Relaxed structures: C2/m In2Ge2O7(010) on P42/mnm SnO2(110)

2 cells of In2Ge2O7(010) on 3 of SnO2(110), with [101] along [1-11]; the film is strained by +3.2% and −3.1% in the plane and +0.3% along its normal. The learned potential PET-MAD placed the film on the substrate, for up to three pairs of terminations. DFT then relaxed up to 6 Å on each side of the interface, with the rest of the substrate held and the rest of the film rigid, and the same atoms of each slab alone.

The interface (20 Ge, 20 In, 142 O and 36 Sn atoms), relaxed in r2SCAN+rVV10:
218
Lattice="3.2048 6.7203 0 -6.4097 6.7203 0 0 0 56" pbc="T T F"
O -0.001 0 7.175
O -3.206 6.721 7.175
O -0.001 6.721 7.175
O -1.602 2.111 8.348
O -1.603 4.6 8.346
O 1.602 4.6 8.346
Sn -4.808 6.716 8.341
Sn -1.603 6.716 8.341
Sn 1.602 6.716 8.341
O -4.807 8.831 8.348
O -1.602 8.831 8.348
O -1.603 11.32 8.346
Sn -0.001 3.356 8.611
Sn -3.206 10.076 8.611
Sn -0.001 10.076 8.611
O -3.203 6.716 9.788
O 0.001 6.716 9.788
O -3.203 13.437 9.788
O 0 3.359 10.604
O -3.205 10.08 10.604
O 0 10.08 10.604
Sn -3.205 6.718 11.835
Sn 0 6.718 11.835
Sn -3.205 13.438 11.835
Sn -1.603 3.358 11.924
Sn 1.602 3.358 11.924
O -4.807 5.403 11.883
O -1.603 5.403 11.883
O 1.602 5.403 11.883
O -4.807 8.033 11.881
O -1.602 8.033 11.881
O 1.603 8.033 11.881
Sn -1.603 10.078 11.924
O -3.205 3.36 13.181
O 0 3.36 13.181
O -3.205 10.08 13.181
O 0 0 13.929
O -3.205 6.72 13.929
O 0 6.72 13.929
O -1.602 2.054 15.235
Sn -3.205 3.36 15.235
Sn 0 3.36 15.235
O -1.602 4.666 15.235
O 1.602 4.666 15.235
Sn -4.807 6.72 15.235
Sn -1.602 6.72 15.235
Sn 1.602 6.72 15.235
O -4.807 8.774 15.235
O -1.602 8.774 15.235
Sn -3.205 10.08 15.235
O -1.602 11.386 15.235
O 0 0 16.541
O -3.205 6.72 16.541
O 0 6.72 16.541
O -3.205 3.36 17.289
O 0 3.36 17.289
O -3.205 10.08 17.289
Sn 0 0 18.595
Sn -1.602 3.36 18.595
Sn 1.602 3.36 18.595
O -4.807 5.414 18.595
O -1.602 5.414 18.595
O 1.602 5.414 18.595
Sn -3.205 6.72 18.595
Sn 0 6.72 18.595
O -4.807 8.026 18.595
O -1.602 8.026 18.595
O 1.602 8.026 18.595
Sn -1.602 10.08 18.595
O -3.205 3.36 19.901
O 0 3.36 19.901
O -3.205 10.08 19.901
O 0 0 20.649
O -3.205 6.72 20.649
O 0 6.72 20.649
O 1.608 4.674 21.9
Sn -1.609 6.715 21.909
O -4.811 8.757 21.922
Sn -0.007 10.086 21.878
O -1.614 11.386 21.898
O -1.59 2.058 22.029
Sn 0.034 3.363 21.974
O -1.585 4.656 21.957
Sn -4.838 6.709 21.987
Sn 1.644 6.714 21.987
O -1.599 8.762 21.953
Sn -3.216 10.076 21.987
O 0.001 6.635 23.215
O -3.222 6.702 23.256
O -6.389 6.701 23.383
O -3.253 3.473 23.862
O -3.284 10.117 24.006
O 0.119 3.375 24.055
Sn -1.633 3.283 25.042
O -1.596 7.976 25.129
Sn -0.033 6.676 25.201
Sn -1.638 10.082 25.166
Sn -3.185 6.72 25.274
O 1.58 7.902 25.271
O -1.628 5.401 25.381
O -4.773 5.457 25.465
O 1.522 5.421 25.634
Sn -3.208 13.422 25.688
Sn 1.447 3.409 25.841
O -4.743 8.016 25.775
O 0 9.776 26.307
O -3.035 10.018 26.541
O -0.452 3.216 26.633
O 3.083 6.843 27.727
O -2.057 7.241 27.779
In -2.216 3.106 28.082
O 1.588 3.599 28.066
In -3.391 8.765 28.165
O -3.584 4.595 28.522
O 0.009 5.683 28.758
Ge -1.046 7.01 29.235
Ge 0.567 4.141 29.355
Ge -6.042 6.931 29.4
O 0.101 8.364 29.359
O -0.848 3.137 29.598
O -4.679 8.009 29.626
O -2.378 9.47 29.823
Ge -1.311 10.866 29.885
O -2.433 12.151 30.247
O -1.914 6.806 30.718
O 2.437 7.271 30.691
O 1.407 4.08 30.896
In -2.007 2.226 31.207
O -3.469 3.857 31.255
In -3.761 9.017 31.335
In 2.203 5.641 32.144
In -2.575 5.532 32.209
O -1.208 3.784 32.46
O -4.037 7.319 32.466
O 0.734 7.324 32.47
O -2.947 10.527 32.545
O 0.565 2.218 33.911
Ge -0.244 3.75 33.912
O -3.786 4.951 33.913
O 1.022 4.951 33.913
O -1.489 6.204 33.912
Ge -5.032 7.407 33.912
Ge -0.225 7.407 33.912
O -1.037 8.938 33.911
Ge -1.847 10.471 33.912
O -3.091 12.925 33.912
O -1.207 3.821 35.373
O -4.069 7.335 35.373
O 0.739 7.335 35.373
O -2.81 10.542 35.373
In -2.637 5.578 35.629
In 2.17 5.578 35.629
In -1.837 2.218 36.613
In -3.439 8.938 36.613
O -0.406 0.462 36.868
O -3.267 3.974 36.868
O 1.54 3.974 36.868
O -2.008 7.182 36.868
O -0.688 2.844 38.329
Ge 0.577 4.047 38.329
O -5.043 5.578 38.328
O -0.236 5.578 38.328
Ge -5.853 7.111 38.329
Ge -1.046 7.111 38.329
O -4.587 8.311 38.33
O 0.221 8.311 38.33
O -2.29 9.565 38.329
Ge -1.026 10.767 38.329
O -0.406 0.461 39.79
O -3.267 3.975 39.79
O 1.54 3.975 39.79
O -2.009 7.181 39.79
In -1.836 2.218 40.045
In -3.439 8.938 40.045
In -2.638 5.578 41.03
In 2.169 5.578 41.03
O -1.207 3.822 41.285
O -4.069 7.334 41.285
O 0.738 7.334 41.285
O -2.809 10.542 41.285
O 0.565 2.218 42.745
Ge -0.244 3.75 42.746
O -3.786 4.951 42.746
O 1.022 4.951 42.746
O -1.489 6.204 42.746
Ge -5.032 7.407 42.746
Ge -0.225 7.407 42.746
O -1.037 8.938 42.745
Ge -1.847 10.471 42.746
O -3.091 12.925 42.746
O -1.246 3.82 44.175
O -4.033 7.34 44.177
O 0.774 7.34 44.177
O -2.848 10.54 44.175
In -2.639 5.58 44.475
In 2.168 5.58 44.475
In -1.837 2.22 45.408
In -3.44 8.94 45.408
O -3.218 4.088 45.844
O 1.589 4.088 45.844
O -2.058 7.07 45.843
O 2.749 7.07 45.843
O -0.668 2.981 47.015
O -4.607 8.179 47.016
O 0.2 8.179 47.016
O -2.27 9.701 47.015
Ge 0.649 4.106 47.329
Ge -5.924 7.054 47.328
Ge -1.117 7.054 47.328
Ge -0.954 10.826 47.329
O -5.041 5.58 47.69
O -0.233 5.58 47.69
In -1.838 2.222 48.572
In -3.44 8.942 48.572
O -0.419 0.769 48.779
O -3.259 3.669 48.784
O 1.548 3.669 48.784
O -2.021 7.489 48.779

The strained slab of C2/m In2Ge2O7(010) alone (20 Ge, 20 In and 70 O atoms), relaxed in r2SCAN+rVV10:
110
Lattice="3.2048 6.7203 0 -6.4097 6.7203 0 0 0 34.56" pbc="T T F"
O -0.377 0.748 6.831
O -3.228 3.644 6.829
O 1.579 3.643 6.83
O -1.98 7.468 6.831
In -1.802 2.196 7.035
In -3.405 8.916 7.035
O -5.007 5.556 7.897
O -0.2 5.556 7.897
Ge 0.678 4.086 8.28
Ge -5.885 7.026 8.281
Ge -1.077 7.026 8.28
Ge -0.924 10.806 8.28
O -0.647 2.965 8.594
O -4.56 8.146 8.593
O 0.248 8.146 8.594
O -2.25 9.686 8.594
O -3.2 4.069 9.771
O 1.607 4.069 9.771
O -2.007 7.042 9.771
O 2.8 7.042 9.771
In -1.802 2.196 10.204
In -3.404 8.916 10.204
In -2.603 5.556 11.135
In 2.204 5.555 11.135
O -1.21 3.795 11.434
O -3.996 7.316 11.435
O 0.811 7.316 11.434
O -2.813 10.515 11.434
O 0.6 2.194 12.862
Ge -0.21 3.727 12.863
O -3.751 4.927 12.864
O 1.056 4.927 12.864
O -1.454 6.181 12.863
Ge -4.997 7.383 12.863
Ge -0.19 7.383 12.863
O -1.003 8.915 12.862
Ge -1.812 10.447 12.863
O -3.057 12.901 12.863
O -1.173 3.798 14.325
O -4.034 7.311 14.324
O 0.773 7.311 14.324
O -2.775 10.518 14.325
In -2.603 5.555 14.58
In 2.204 5.555 14.58
In -1.802 2.194 15.564
In -3.404 8.915 15.564
O -0.371 0.438 15.819
O -3.233 3.951 15.819
O 1.574 3.951 15.819
O -1.973 7.159 15.819
O -0.653 2.821 17.28
Ge 0.611 4.023 17.28
O -5.009 5.554 17.279
O -0.201 5.554 17.279
Ge -5.818 7.087 17.28
Ge -1.011 7.087 17.28
O -4.552 8.287 17.281
O 0.255 8.287 17.281
O -2.256 9.541 17.28
Ge -0.991 10.743 17.28
O -0.371 0.438 18.741
O -3.233 3.951 18.741
O 1.575 3.951 18.741
O -1.974 7.158 18.741
In -1.802 2.195 18.997
In -3.404 8.915 18.997
In -2.603 5.554 19.981
In 2.204 5.554 19.981
O -1.172 3.798 20.236
O -4.034 7.311 20.236
O 0.773 7.311 20.236
O -2.775 10.519 20.236
O 0.6 2.194 21.696
Ge -0.21 3.727 21.697
O -3.751 4.927 21.698
O 1.056 4.927 21.698
O -1.454 6.181 21.697
Ge -4.997 7.383 21.697
Ge -0.19 7.383 21.697
O -1.003 8.915 21.696
Ge -1.812 10.447 21.697
O -3.057 12.901 21.697
O -1.211 3.796 23.127
O -3.998 7.316 23.128
O 0.809 7.316 23.128
O -2.813 10.516 23.127
In -2.604 5.557 23.426
In 2.203 5.557 23.426
In -1.802 2.197 24.359
In -3.405 8.917 24.359
O -3.184 4.065 24.795
O 1.623 4.065 24.795
O -2.023 7.046 24.795
O 2.784 7.046 24.795
O -0.633 2.957 25.967
O -4.572 8.156 25.967
O 0.235 8.156 25.967
O -2.235 9.677 25.967
Ge 0.683 4.083 26.28
Ge -5.889 7.03 26.279
Ge -1.082 7.03 26.279
Ge -0.919 10.803 26.28
O -5.006 5.557 26.641
O -0.199 5.557 26.641
In -1.803 2.199 27.523
In -3.406 8.919 27.523
O -0.384 0.746 27.731
O -3.224 3.645 27.735
O 1.583 3.645 27.735
O -1.986 7.466 27.731
